Relaxed structures from a DFT study of interstitial O near the interface of amorphous Al2O3 on bixbyite In2O3(001)

They can include metastable forms and reference structures, such as a clean host or a free molecule. Learned potentials proposed many of the starting structures, and made any amorphous part.

A periodic cell (Al44In48O139), relaxed in r2SCAN:
231
Lattice="10.1571 0 0 0 10.1571 0 0 0 26.5713" pbc="T T T"
O 7.006 1.142 0.015
O 2.142 1.165 0.07
O 6.554 4.078 0.086
O 1.97 4.576 0.254
O 4.092 9.361 0.306
In 2.691 7.791 0.932
In 0.098 4.985 1.095
In 7.565 7.75 1.115
In 0.091 9.741 1.114
In 7.871 2.7 1.165
In 2.804 2.879 1.194
In 5.358 5.45 1.242
In 5.332 0.58 1.309
O 9.306 1.241 2.151
O 4.25 4.057 2.245
O 1.204 6.454 2.16
O 6.341 9.1 2.18
O 4.006 6.803 2.327
O 1.714 9.188 2.378
O 8.761 4.148 2.508
O 6.791 6.339 2.525
O 9.042 8.617 2.494
O 3.696 1.361 2.552
O 6.526 1.763 2.676
O 1.403 3.641 2.658
In 2.663 5.261 3.322
In 7.834 0.13 3.372
In 10.001 2.687 3.686
In 0.491 7.761 3.668
In 5.521 7.763 3.679
In 4.925 2.688 3.793
In 2.664 0.174 3.97
In 7.8 5.236 4.071
O 1.36 1.715 4.837
O 6.451 3.696 4.847
O 9.112 6.819 4.82
O 4.001 8.738 4.751
O 8.756 1.281 4.902
O 3.661 4.152 4.912
O 1.738 6.363 4.895
O 6.791 9.199 4.883
O 6.323 6.449 5.244
O 1.255 9.125 5.198
O 4.096 1.342 5.292
O 9.22 4.039 5.272
In 0.162 0.504 6.234
In 2.689 2.715 6.234
In 7.788 2.708 6.245
In 0.161 5.594 6.236
In 2.676 7.791 6.219
In 7.757 7.786 6.227
In 5.227 9.976 6.219
In 5.226 4.911 6.252
O 6.34 1.372 7.188
O 1.272 4.056 7.215
O 4.102 6.452 7.201
O 9.192 9.126 7.184
O 3.641 9.214 7.547
O 1.721 1.289 7.588
O 6.802 4.134 7.569
O 8.733 6.366 7.564
O 6.411 8.759 7.639
O 9.12 1.734 7.661
O 4.028 3.674 7.679
O 1.341 6.829 7.654
In 7.756 0.174 8.41
In 2.684 5.253 8.44
In 0.502 2.711 8.772
In 5.572 2.71 8.782
In 4.863 7.802 8.759
In 9.95 7.791 8.77
In 2.677 0.172 9.111
In 7.77 5.254 9.103
O 6.415 6.831 9.84
O 6.79 1.286 9.948
O 4.013 1.74 9.929
O 9.116 3.672 9.873
O 1.328 8.767 9.891
O 8.721 9.219 9.942
O 1.715 4.136 9.989
O 3.633 6.391 9.968
O 6.367 4.07 10.311
O 9.193 6.444 10.339
O 4.086 9.158 10.321
O 1.249 1.369 10.362
In 5.191 0.539 11.329
In 2.677 2.686 11.349
In 7.783 2.716 11.282
In 0.137 4.884 11.306
In 5.247 5.613 11.282
In 2.678 7.827 11.303
In 7.723 7.8 11.283
In 0.116 10.003 11.31
O 4.136 4.039 12.167
O 6.277 9.138 12.233
O 1.23 6.435 12.339
O 9.173 1.376 12.377
O 6.418 1.82 12.636
O 8.75 4.124 12.641
O 6.797 6.372 12.607
O 9.089 8.774 12.649
O 4.023 6.88 12.683
O 1.675 9.194 12.662
O 3.618 1.306 12.841
O 1.353 3.654 12.755
In 7.666 0.135 13.432
In 2.729 5.275 13.377
In 0.393 7.741 13.8
In 4.916 2.743 13.854
In 9.985 2.733 13.919
In 5.507 7.751 13.929
In 7.865 5.315 14.149
In 2.558 0.068 14.279
O 3.816 4.255 14.809
O 8.912 6.984 14.875
O 6.969 8.965 14.887
O 4.148 9.039 15
O 1.058 1.415 15.075
O 6.709 3.576 15.072
O 8.675 1.128 15.197
O 5.795 1.241 15.194
O 2.133 6.294 15.237
O 9.333 4.166 15.34
O 6.098 6.154 15.253
O 1.103 8.906 15.44
Al 7.245 2.006 15.773
Al 7.988 8.074 15.948
Al 4.772 0.138 16.081
Al 10.13 0.174 16.085
Al 6.023 4.742 16.248
O 3.34 1.169 16.261
Al 3.054 4.938 16.278
O 1.598 3.878 16.413
Al 1.91 2.095 16.719
Al 0.051 4.779 16.722
Al 1.683 7.32 16.652
O 9.13 9.059 16.915
O 4.628 4.096 17.114
O 0.126 6.512 17.198
O 7.461 4.872 17.379
O 7.054 7.6 17.358
O 0.623 1.08 17.519
O 7.29 2.066 17.536
O 2.873 6.138 17.628
O 5.573 9.895 17.572
O 1.463 8.518 18.006
O 9.761 3.942 18.32
Al 9.865 8.113 18.341
Al 7.996 3.467 18.405
Al 7.566 6.308 18.398
O 2.446 2.778 18.463
Al 4.164 3.204 18.549
Al 5.85 8.302 18.565
Al 6.509 0.814 18.695
O 4.14 8.019 18.98
Al 0.746 0.688 19.252
Al 2.584 8.714 19.344
O 5.006 1.819 19.366
Al 1.091 3.577 19.358
Al 3.416 6.254 19.378
O 6.179 6.586 19.391
O 8.884 6.936 19.436
O 6.81 9.406 19.589
O 9.735 9.512 19.584
O 6.916 3.919 19.701
O 4.272 4.568 19.651
O 2.448 0.264 19.759
O 7.719 1.454 19.995
O 0.297 2.172 20.143
O 1.878 4.821 20.321
O 2.092 7.295 20.254
Al 5.924 5.307 20.598
Al 8.233 9.816 20.631
Al 3.924 1.007 20.765
Al 6.474 2.564 20.876
O 4.274 6.277 21.203
Al 8.554 6.772 21.237
Al 3.652 4.232 21.413
Al 9.252 2.259 21.516
O 3.083 2.456 21.529
Al 1.652 6.173 21.615
O 5.546 1.208 21.692
O 7.295 5.67 21.736
O 5.427 3.934 21.776
O 7.892 8.357 21.786
O 3.719 9.501 21.779
O 9.172 0.523 21.949
O 10.044 6.12 21.976
O 7.751 2.94 22.059
Al 3.976 7.723 22.204
O 0.138 3.392 22.456
Al 1.806 2.861 22.832
O 2.509 4.664 22.752
O 2.37 7.359 22.833
O 1.455 0.985 22.996
Al 6.949 4.207 23.067
Al 2.906 0.016 23.202
Al 6.947 8.228 23.335
Al 10.093 0.107 23.387
Al 5.761 1.171 23.427
Al 9.958 4.965 23.373
O 5.223 7.676 23.477
O 0.12 8.628 23.974
O 6.836 9.952 23.976
O 4.138 0.942 24.069
O 6.221 2.692 24.144
O 8.455 4.612 24.158
O 6.134 5.327 24.187
O 7.974 7.297 24.406
O 0.815 5.917 24.543
Al 1.766 7.717 24.534
O 9.213 1.176 24.569
O 1.519 3.193 24.607
O 2.613 9.312 24.66
Al 4.84 6.326 24.869
Al 2.321 4.897 25.121
O 4.108 4.535 25.31
Al 7.505 5.716 25.294
Al 7.855 0.316 25.357
Al 0.138 2.385 25.372
O 3.138 6.765 25.392
Al 9.467 7.721 25.371
Al 5.346 3.284 25.549
Al 3.509 0.376 25.698
O 0.813 0.894 26.157
O 6.022 6.733 26.269
O 0.9 8.023 26.312
O 8.59 9.107 26.261
O 4.415 1.987 26.445
O 9.5 3.324 26.557
O 8.79 6.33 26.556

A periodic cell (Al44In48O139, charge -1, net moment 1 μB), relaxed in r2SCAN:
231
Lattice="10.1571 0 0 0 10.1571 0 0 0 26.5713" pbc="T T T"
O 1.574 1.316 0.038
O 6.536 4.11 0.052
O 8.778 6.295 0.071
O 3.767 9.643 0.193
O 2.017 4.69 0.422
In 2.674 7.919 0.94
In 7.888 2.692 1.044
In 0.197 9.906 1.042
In 5.265 0.63 1.105
In 0.056 4.938 1.135
In 7.584 7.802 1.119
In 2.688 2.826 1.224
In 5.315 5.47 1.235
O 9.282 1.263 2.109
O 6.236 9.14 2.079
O 4.195 4.079 2.227
O 1.123 6.48 2.181
O 3.965 6.86 2.292
O 1.695 9.233 2.432
O 3.668 1.364 2.504
O 6.473 1.778 2.54
O 8.69 4.122 2.486
O 6.757 6.376 2.513
O 9.025 8.709 2.481
O 1.347 3.645 2.703
In 7.77 0.161 3.287
In 2.613 5.295 3.278
In 0.437 7.813 3.648
In 5.489 7.799 3.638
In 4.907 2.697 3.724
In 9.939 2.681 3.678
In 2.652 0.193 3.976
In 7.76 5.246 4.042
O 1.321 1.72 4.831
O 6.419 3.689 4.817
O 9.076 6.827 4.802
O 3.979 8.747 4.753
O 6.758 9.213 4.831
O 8.701 1.282 4.867
O 3.631 4.163 4.883
O 1.711 6.378 4.889
O 6.285 6.459 5.222
O 1.231 9.133 5.217
O 4.083 1.36 5.257
O 9.178 4.052 5.258
In 0.128 0.51 6.216
In 2.663 2.731 6.204
In 7.754 2.711 6.224
In 5.191 4.912 6.22
In 0.138 5.604 6.21
In 2.65 7.794 6.21
In 7.727 7.794 6.195
In 5.204 9.982 6.196
O 6.315 1.372 7.178
O 1.246 4.064 7.201
O 4.08 6.452 7.197
O 9.16 9.13 7.174
O 3.626 9.217 7.542
O 1.705 1.295 7.577
O 9.097 1.738 7.638
O 6.774 4.139 7.551
O 8.709 6.375 7.55
O 6.39 8.761 7.614
O 4.004 3.673 7.664
O 1.319 6.831 7.653
In 7.737 0.172 8.399
In 2.664 5.255 8.431
In 4.85 7.8 8.748
In 0.489 2.708 8.757
In 5.553 2.714 8.772
In 9.93 7.793 8.762
In 2.662 0.172 9.103
In 7.756 5.253 9.087
O 6.405 6.837 9.838
O 6.779 1.285 9.935
O 4.005 1.733 9.924
O 9.104 3.666 9.86
O 1.317 8.761 9.895
O 8.707 9.219 9.941
O 1.704 4.129 9.979
O 3.623 6.389 9.964
O 6.362 4.069 10.3
O 9.181 6.436 10.331
O 4.081 9.156 10.317
O 1.236 1.363 10.355
In 5.19 0.531 11.331
In 2.671 2.676 11.343
In 7.782 2.707 11.279
In 0.129 4.877 11.3
In 5.242 5.612 11.281
In 2.677 7.825 11.308
In 7.719 7.794 11.29
In 0.113 9.992 11.32
O 4.13 4.035 12.152
O 1.227 6.428 12.335
O 6.276 9.13 12.254
O 9.168 1.36 12.385
O 6.417 1.813 12.621
O 8.755 4.112 12.633
O 6.798 6.36 12.613
O 1.347 3.639 12.743
O 4.028 6.875 12.69
O 9.093 8.755 12.656
O 1.683 9.188 12.675
O 3.617 1.294 12.837
In 2.722 5.265 13.373
In 7.661 0.112 13.465
In 4.915 2.735 13.85
In 0.407 7.731 13.82
In 10.002 2.708 13.93
In 5.519 7.727 13.959
In 7.883 5.303 14.15
In 2.582 0.054 14.306
O 3.775 4.211 14.793
O 8.94 6.957 14.894
O 6.999 8.916 14.925
O 6.701 3.582 15.03
O 4.178 9.029 15.027
O 5.829 1.206 15.146
O 1.078 1.398 15.102
O 8.693 1.11 15.202
O 2.146 6.289 15.231
O 9.34 4.137 15.339
O 6.133 6.147 15.288
O 1.128 8.892 15.455
Al 7.259 2.021 15.727
Al 8.013 8.02 16.001
Al 0.001 0.145 16.126
Al 4.822 0.131 16.101
O 3.382 1.166 16.263
Al 6.095 4.727 16.286
Al 3.062 4.924 16.273
O 1.599 3.866 16.433
Al 1.935 2.075 16.747
Al 1.713 7.289 16.675
Al 0.022 4.731 16.764
O 9.165 9.022 16.947
O 4.652 4.106 17.093
O 0.157 6.472 17.225
O 7.517 4.831 17.398
O 7.214 2.126 17.455
O 7.141 7.547 17.454
O 0.667 1.037 17.557
O 2.929 6.144 17.614
O 5.66 9.91 17.59
O 1.487 8.48 18.03
O 9.767 3.887 18.349
Al 9.899 8.034 18.372
O 2.475 2.772 18.462
Al 4.178 3.236 18.534
Al 7.995 3.354 18.543
Al 7.572 6.197 18.524
Al 5.948 8.346 18.619
Al 6.558 0.907 18.681
O 4.202 8.049 18.939
Al 0.821 0.636 19.31
O 5.041 1.88 19.355
Al 1.096 3.524 19.37
Al 3.531 6.309 19.357
Al 2.634 8.701 19.355
O 6.234 6.706 19.508
O 8.945 6.846 19.523
O 4.262 4.605 19.639
O 9.792 9.449 19.631
O 6.906 9.541 19.639
O 2.562 0.262 19.681
O 6.946 4.174 19.729
O 7.773 1.835 19.774
O 0.332 2.115 20.155
O 2.15 7.241 20.237
O 1.87 4.727 20.363
Al 5.931 5.436 20.717
Al 8.334 9.626 20.699
Al 4.02 0.984 20.756
Al 6.514 2.703 20.867
O 4.349 6.378 21.192
Al 8.671 6.641 21.345
Al 3.65 4.15 21.35
Al 9.294 2.263 21.522
O 3.126 2.369 21.626
Al 1.716 6.109 21.625
O 5.676 1.258 21.652
O 5.423 3.973 21.762
O 8.015 8.252 21.839
O 3.843 9.542 21.762
O 7.297 5.708 21.881
O 8.943 0.565 21.966
O 7.815 3.036 22.035
O 10.133 5.98 22.118
Al 4.01 7.798 22.224
O 1.324 0.204 22.258
O 0.221 3.248 22.522
O 2.612 4.704 22.704
O 2.416 7.334 22.834
Al 1.92 3.037 23.008
Al 2.85 0.252 23.095
Al 7.011 4.226 23.113
Al 10.084 0.007 23.249
Al 5.864 1.108 23.405
Al 7.02 8.187 23.381
O 5.272 7.672 23.505
Al 10.089 4.834 23.624
O 7.027 9.938 23.933
O 0.066 8.59 24
O 4.332 0.659 24.083
O 6.189 2.696 24.1
O 2.12 1.694 24.173
O 8.47 4.608 24.237
O 6.108 5.26 24.269
Al 1.728 7.797 24.446
O 7.977 7.252 24.494
O 2.443 9.433 24.544
O 1.196 3.842 24.631
O 9.54 1.047 24.685
O 0.712 6.223 24.741
Al 4.842 6.39 24.865
Al 8.011 0.303 25.338
O 4.027 4.688 25.313
Al 2.274 5.184 25.345
Al 0.542 2.293 25.424
Al 5.292 3.428 25.437
Al 7.492 5.681 25.369
O 3.12 6.925 25.419
Al 9.535 7.618 25.42
Al 3.158 0.735 25.565
O 4.229 2.157 26.324
O 5.989 6.77 26.29
O 8.633 9.093 26.29
O 0.9 8.228 26.393
O 7.004 1.147 26.46
O 9.643 3.183 26.567

A periodic cell (Al44In48O139, charge -1, net moment 1 μB), relaxed in r2SCAN:
231
Lattice="10.1571 0 0 0 10.1571 0 0 0 26.5713" pbc="T T T"
O 9.589 3.203 0.018
O 8.78 6.307 0.045
O 6.487 4.055 0.104
O 1.967 4.598 0.325
O 3.842 9.539 0.292
In 2.675 7.834 0.944
In 0.174 9.85 1.029
In 7.858 2.679 1.087
In 0.058 4.943 1.115
In 7.565 7.777 1.131
In 5.269 0.601 1.195
In 2.684 2.792 1.17
In 5.325 5.444 1.264
O 9.304 1.237 2.096
O 6.261 9.115 2.133
O 4.174 4.046 2.217
O 1.157 6.447 2.17
O 3.975 6.819 2.333
O 1.691 9.213 2.413
O 3.642 1.36 2.519
O 8.703 4.116 2.496
O 6.768 6.352 2.534
O 9.036 8.672 2.481
O 6.482 1.754 2.606
O 1.354 3.618 2.669
In 7.796 0.13 3.31
In 2.621 5.253 3.293
In 0.455 7.787 3.646
In 4.895 2.69 3.74
In 9.955 2.671 3.674
In 5.496 7.774 3.666
In 2.647 0.176 3.976
In 7.774 5.233 4.059
O 1.33 1.714 4.84
O 6.421 3.683 4.828
O 9.09 6.818 4.81
O 3.985 8.74 4.762
O 8.72 1.273 4.868
O 3.637 4.151 4.898
O 1.718 6.365 4.889
O 6.773 9.201 4.859
O 6.301 6.448 5.243
O 1.236 9.121 5.213
O 4.085 1.347 5.268
O 9.193 4.039 5.266
In 0.14 0.504 6.223
In 2.673 2.717 6.221
In 7.763 2.702 6.228
In 5.203 4.904 6.236
In 0.148 5.596 6.221
In 2.658 7.786 6.215
In 7.742 7.787 6.212
In 5.214 9.977 6.207
O 6.325 1.368 7.187
O 1.258 4.058 7.21
O 4.089 6.447 7.203
O 9.174 9.126 7.185
O 1.712 1.288 7.587
O 9.107 1.735 7.644
O 6.789 4.134 7.561
O 8.723 6.371 7.561
O 6.401 8.759 7.63
O 3.633 9.212 7.55
O 4.016 3.668 7.675
O 1.329 6.827 7.658
In 7.747 0.171 8.411
In 2.676 5.253 8.44
In 0.497 2.706 8.767
In 5.568 2.713 8.783
In 4.859 7.8 8.758
In 9.944 7.794 8.772
In 2.676 0.172 9.114
In 7.766 5.254 9.098
O 6.417 6.84 9.849
O 6.792 1.289 9.948
O 4.017 1.737 9.933
O 9.115 3.668 9.87
O 1.33 8.765 9.902
O 1.715 4.131 9.986
O 3.633 6.392 9.972
O 8.722 9.222 9.95
O 6.373 4.073 10.311
O 9.191 6.441 10.339
O 4.095 9.161 10.326
O 1.25 1.367 10.365
In 5.201 0.539 11.344
In 7.793 2.714 11.292
In 0.141 4.883 11.307
In 5.255 5.618 11.292
In 2.689 7.832 11.316
In 7.732 7.802 11.3
In 0.126 9.999 11.331
In 2.684 2.683 11.354
O 4.143 4.043 12.162
O 1.237 6.438 12.337
O 6.291 9.142 12.263
O 9.181 1.371 12.392
O 6.428 1.825 12.64
O 8.764 4.123 12.646
O 6.809 6.371 12.622
O 1.357 3.651 12.748
O 4.042 6.886 12.698
O 9.107 8.765 12.665
O 1.699 9.197 12.684
O 3.635 1.305 12.848
In 2.732 5.277 13.375
In 7.677 0.129 13.474
In 0.422 7.739 13.83
In 4.929 2.747 13.872
In 10.011 2.728 13.941
In 5.531 7.745 13.967
In 7.894 5.319 14.161
In 2.599 0.066 14.313
O 3.778 4.224 14.798
O 8.944 6.979 14.9
O 7.006 8.942 14.932
O 4.195 9.046 15.04
O 1.093 1.415 15.092
O 6.716 3.603 15.06
O 8.708 1.135 15.21
O 5.847 1.231 15.18
O 2.15 6.315 15.226
O 6.148 6.169 15.297
O 9.344 4.157 15.355
O 1.141 8.911 15.46
Al 7.28 2.045 15.756
Al 8.02 8.046 16.008
Al 4.836 0.147 16.12
Al 0.014 0.169 16.12
O 3.393 1.183 16.259
Al 6.111 4.759 16.307
Al 3.066 4.942 16.273
O 1.601 3.888 16.424
Al 1.955 2.104 16.739
Al 1.714 7.319 16.674
Al 0.034 4.76 16.775
O 9.178 9.049 16.942
O 4.663 4.134 17.094
O 0.158 6.505 17.225
O 7.528 4.868 17.43
O 0.686 1.067 17.542
O 7.264 2.141 17.491
O 7.13 7.587 17.458
O 2.898 6.153 17.611
O 5.658 9.938 17.624
O 1.511 8.514 18.039
O 2.503 2.805 18.449
O 9.79 3.914 18.368
Al 9.916 8.083 18.38
Al 4.207 3.264 18.545
Al 7.598 6.261 18.525
Al 8.02 3.394 18.564
Al 6.588 0.927 18.704
Al 5.95 8.37 18.657
O 4.211 8.021 18.957
Al 0.842 0.66 19.282
O 5.09 1.917 19.364
Al 1.135 3.561 19.377
Al 3.412 6.263 19.37
Al 2.67 8.735 19.366
O 8.965 6.907 19.519
O 4.308 4.635 19.634
O 6.294 6.753 19.561
O 9.791 9.504 19.605
O 2.59 0.302 19.694
O 6.934 9.58 19.659
O 7.838 1.855 19.837
O 6.948 4.164 19.751
O 0.396 2.13 20.164
O 1.911 4.872 20.255
O 2.15 7.32 20.27
Al 5.948 5.447 20.71
Al 8.374 9.687 20.728
Al 4.018 1.044 20.764
Al 6.49 2.722 20.888
O 4.318 6.326 21.225
Al 8.637 6.718 21.336
Al 3.682 4.263 21.377
Al 9.232 2.306 21.453
O 3.105 2.494 21.49
Al 1.683 6.185 21.625
O 5.628 1.3 21.67
O 5.431 4.006 21.795
O 7.973 8.317 21.848
O 3.909 9.532 21.762
O 7.31 5.724 21.881
O 9.084 0.603 21.984
O 7.762 3.006 22.084
O 10.112 6.107 22.091
O 1.317 9.594 22.068
Al 4.02 7.773 22.221
O 0.13 3.472 22.317
O 2.514 4.731 22.667
Al 1.787 2.999 22.78
O 2.42 7.365 22.856
Al 2.771 0.021 23.061
Al 6.993 4.23 23.13
Al 0.066 0.054 23.3
O 1.471 1.31 23.299
Al 5.715 1.165 23.427
Al 6.973 8.231 23.38
Al 10.068 4.881 23.52
O 5.248 7.666 23.52
O 4.065 0.939 24.005
O 6.865 9.971 23.965
O 6.182 2.695 24.148
O 0.044 8.599 24.052
O 8.486 4.63 24.227
O 6.126 5.292 24.272
O 1.282 3.569 24.523
O 7.938 7.3 24.493
Al 1.72 7.789 24.502
O 2.497 9.381 24.596
O 9.435 1.049 24.736
O 0.776 6.089 24.669
Al 4.831 6.36 24.887
Al 2.276 5.063 25.238
Al 7.922 0.31 25.339
O 4.034 4.608 25.268
Al 7.505 5.72 25.335
Al 0.394 2.289 25.45
O 3.116 6.85 25.448
Al 9.476 7.688 25.417
Al 5.269 3.344 25.499
Al 3.231 0.518 25.629
O 5.985 6.746 26.316
O 8.584 9.105 26.309
O 1.62 1.298 26.39
O 4.244 2.057 26.371
O 0.879 8.156 26.402
O 6.965 1.133 26.518

A periodic cell (Al44In48O139, net moment 2 μB), relaxed in r2SCAN:
231
Lattice="10.1571 0 0 0 10.1571 0 0 0 26.5713" pbc="T T T"
O 8.782 6.314 0.001
O 6.719 4.12 0.054
O 2.175 4.631 0.238
O 3.891 9.35 0.26
In 0.189 4.926 0.993
In 2.635 7.718 0.961
In 0.221 9.801 1.048
In 7.978 2.692 1.135
In 2.74 2.752 1.121
In 5.248 0.495 1.244
In 5.279 5.385 1.159
In 7.599 7.72 1.195
O 9.328 1.216 2.083
O 1.187 6.395 2.144
O 6.295 9.075 2.144
O 4.249 3.955 2.189
O 3.986 6.741 2.313
O 1.721 9.134 2.415
O 3.662 1.293 2.519
O 8.815 4.137 2.468
O 6.743 6.276 2.501
O 9.075 8.644 2.483
O 6.522 1.71 2.565
O 1.407 3.583 2.58
In 7.831 0.11 3.329
In 2.665 5.195 3.287
In 4.938 2.64 3.737
In 10.015 2.673 3.667
In 0.487 7.737 3.656
In 5.505 7.711 3.664
In 2.667 0.136 3.983
In 7.803 5.204 4.031
O 4.008 8.701 4.747
O 1.366 1.702 4.822
O 6.458 3.654 4.807
O 9.107 6.793 4.796
O 6.793 9.17 4.846
O 8.761 1.267 4.854
O 3.672 4.115 4.877
O 1.744 6.331 4.867
O 9.227 4.021 5.245
O 6.332 6.418 5.227
O 1.257 9.101 5.208
O 4.109 1.317 5.26
In 0.165 0.493 6.223
In 2.703 2.698 6.222
In 7.793 2.692 6.224
In 5.231 4.885 6.227
In 0.166 5.578 6.222
In 2.681 7.764 6.212
In 7.763 7.77 6.208
In 5.239 9.954 6.203
O 6.348 1.359 7.173
O 1.285 4.046 7.203
O 4.114 6.433 7.193
O 9.19 9.119 7.173
O 3.649 9.204 7.538
O 1.729 1.283 7.577
O 9.13 1.73 7.638
O 6.814 4.127 7.551
O 8.744 6.361 7.552
O 1.346 6.817 7.645
O 6.421 8.746 7.62
O 4.039 3.66 7.66
In 7.761 0.169 8.405
In 2.699 5.248 8.438
In 0.509 2.712 8.767
In 5.589 2.712 8.777
In 4.871 7.801 8.756
In 9.962 7.794 8.765
In 2.692 0.179 9.107
In 7.775 5.262 9.095
O 6.429 6.848 9.845
O 6.807 1.3 9.94
O 4.024 1.757 9.932
O 9.129 3.683 9.872
O 1.34 8.775 9.89
O 8.736 9.229 9.94
O 1.722 4.145 9.986
O 3.643 6.401 9.968
O 6.374 4.087 10.306
O 9.201 6.453 10.333
O 4.102 9.174 10.318
O 1.263 1.381 10.356
In 5.202 0.561 11.334
In 7.801 2.74 11.286
In 0.15 4.906 11.313
In 5.264 5.639 11.295
In 2.691 7.849 11.309
In 7.742 7.817 11.296
In 0.131 10.018 11.316
In 2.684 2.708 11.354
O 4.139 4.075 12.177
O 6.297 9.168 12.235
O 1.241 6.466 12.345
O 9.196 1.405 12.382
O 6.428 1.853 12.628
O 6.812 6.399 12.625
O 8.765 4.155 12.66
O 4.039 6.915 12.695
O 9.113 8.791 12.659
O 1.696 9.226 12.674
O 1.369 3.684 12.767
O 3.625 1.352 12.854
In 7.689 0.172 13.433
In 2.733 5.316 13.399
In 4.933 2.804 13.847
In 0.43 7.774 13.838
In 9.994 2.78 13.948
In 5.513 7.798 13.948
In 7.894 5.361 14.179
In 2.55 0.13 14.297
O 3.869 4.349 14.832
O 8.939 7.03 14.908
O 6.984 9.012 14.882
O 4.16 9.124 15.011
O 1.071 1.485 15.122
O 6.725 3.639 15.069
O 8.685 1.186 15.201
O 5.801 1.321 15.183
O 2.11 6.366 15.248
O 6.126 6.216 15.287
O 9.366 4.217 15.386
O 1.118 8.982 15.464
Al 7.258 2.07 15.78
Al 8 8.129 15.951
Al 4.768 0.241 16.081
Al 10.144 0.246 16.125
O 3.344 1.258 16.321
Al 6.025 4.782 16.261
Al 3.091 5.021 16.299
O 1.639 3.963 16.456
Al 1.715 7.396 16.698
Al 1.909 2.176 16.79
Al 0.077 4.833 16.785
O 9.13 9.122 16.919
O 4.639 4.151 17.162
O 0.172 6.566 17.265
O 7.482 4.916 17.387
O 7.064 7.678 17.37
O 7.307 2.156 17.536
O 5.649 10.013 17.523
O 0.607 1.164 17.575
O 3.028 6.287 17.596
O 1.435 8.607 18.039
O 9.794 4.008 18.407
Al 7.478 6.346 18.401
Al 9.831 8.19 18.358
O 2.409 2.88 18.543
Al 8.021 3.522 18.456
Al 5.872 8.466 18.501
Al 4.137 3.279 18.605
Al 6.512 0.921 18.7
O 4.176 8.255 18.946
O 5.965 6.56 19.249
Al 0.727 0.761 19.322
Al 3.778 6.459 19.304
O 4.994 1.879 19.36
Al 2.575 8.809 19.365
Al 1.09 3.626 19.52
O 8.777 7.001 19.454
O 6.809 9.489 19.596
O 9.69 9.592 19.603
O 6.917 4.021 19.723
O 4.192 4.633 19.721
O 2.446 0.357 19.768
O 7.697 1.547 19.971
O 2.21 7.258 20.118
O 0.283 2.223 20.279
Al 5.895 5.354 20.624
O 1.807 4.75 20.691
Al 8.212 9.952 20.661
Al 3.964 1.056 20.775
Al 6.538 2.636 20.912
O 4.401 6.393 21.205
Al 8.486 6.872 21.258
Al 1.515 6.36 21.449
Al 3.626 4.255 21.51
O 3.099 2.468 21.553
O 5.592 1.272 21.696
O 3.836 9.513 21.723
Al 9.368 2.352 21.755
O 5.448 3.977 21.788
O 7.204 5.811 21.774
O 7.883 8.462 21.814
O 9.968 6.205 21.987
O 9.084 0.625 22.061
O 7.822 3.089 22.072
O 1.249 9.324 22.057
Al 3.999 7.774 22.19
O 0.241 3.484 22.683
O 2.374 7.257 22.767
Al 1.951 2.885 23.013
Al 2.704 10.07 23.035
Al 6.843 4.244 23.093
O 2.892 4.494 23.133
O 1.422 1.163 23.181
Al 0.048 10.08 23.275
Al 5.636 1.151 23.437
Al 9.883 5.037 23.423
Al 6.969 8.343 23.358
O 5.231 7.825 23.503
O 4.005 0.838 24.021
O 10.156 8.463 24.047
O 6.846 10.036 24.007
O 6.149 2.7 24.105
O 8.319 4.729 24.154
O 5.908 5.342 24.276
O 0.868 5.833 24.545
O 7.824 7.331 24.501
Al 1.677 7.604 24.486
O 2.471 9.222 24.56
O 9.483 0.97 24.767
O 1.763 3.108 24.796
Al 4.909 6.689 24.883
Al 2.491 4.827 25.007
O 3.181 6.691 25.296
Al 7.906 0.387 25.357
Al 7.412 5.693 25.397
Al 0.503 2.123 25.511
Al 9.352 7.755 25.457
Al 3.219 0.338 25.634
O 4.322 4.41 25.648
Al 5.547 3.009 25.718
O 6.008 6.804 26.334
O 6.881 1.365 26.399
O 4.276 1.87 26.419
O 0.858 8.018 26.359
O 8.527 9.168 26.355
O 1.621 1.052 26.506
O 9.7 3.173 26.537
